Tetragonal ZrAu5Sb from first principles

This crystal was derived from ZrPt5Sb (P4/mmm; itself a constructed crystal) by replacing Pt by Au.

r2SCAN: meta-GGA DFT (our DFT code), gave the structure
HSE06: hybrid DFT (our DFT code), relaxed for itself
PBEsol: plane-wave DFT (our DFT code), relaxed for itself

Computing times, on virtual CPUs of a shared AMD EPYC server
Method | k-points | One run
r2SCAN (our DFT code) | 9×9×5 | 44 s on 1 CPU
PBEsol (our DFT code) | 9×9×5 | 38 s on 1 CPU
r2SCAN+SOC (our DFT code) | 9×9×5 | 88 s on 4 CPUs
mBEEF (VASP) | 9×9×5 | not given
HSE06 (our DFT code) | 7×7×4 | 51 s on 4 CPUs
One run is the wall time to compute the 7-atom cell from scratch, at fixed geometry with those k-points, plus any analysis of its bands, orbitals and charges, which differs between methods.

The resistivity is only the part that phonons cause in a perfect, ordered crystal, by the Boltzmann equation with harmonic phonons and no thermal expansion. In tests, half of 74 compounds measured 1.1 to 2 times r2SCAN's value, or 1.2 to 2.1 times PBEsol's, in part from their defects. A quarter measured more, carbides often several times as much, and a few about a third less than was computed. Spin-orbit coupling is left out, and can matter with Au: in tests with Ta, W, Re, Ir and Pt, leaving it out put the resistivity 4 to 36% low. The mean over directions is the inverse of the mean conductivity, and is near a polycrystal's value. HSE06 tends to make a metal's bands too wide and its moments too large, so a GGA is often nearer to measurement.

{"space_group": "P4/mmm (No. 123)", "abc_angstrom": [4.218, 4.218, 8.059], "angles": [90, 90, 90], "sites": [["Zr", "1a", 0, 0, 0], ["Sb", "1d", 0.5, 0.5, 0.5], ["Au", "1c", 0.5, 0.5, 0], ["Au", "4i", 0, 0.5, 0.2518]]}

Formation energy (eV/atom): r2SCAN gives −0.187, HSE06 gives −0.150, PBEsol gives −0.202
Volume per atom (Å³): r2SCAN gives 20.49, HSE06 gives 20.52, PBEsol gives 19.92
Resistivity from phonons at 300 K (mean over directions), in μΩ cm: r2SCAN gives 34.5, PBEsol gives 26.8
Bulk modulus (GPa): HSE06 gives 106, PBEsol gives 121

It has no band gap in r2SCAN. It has none in HSE06 either.

At 0 K, r2SCAN finds no imaginary vibration in a supercell of 126 atoms, though the machine-learned potential PET-MAD-S 1.6 finds almost no stiffness against one strain.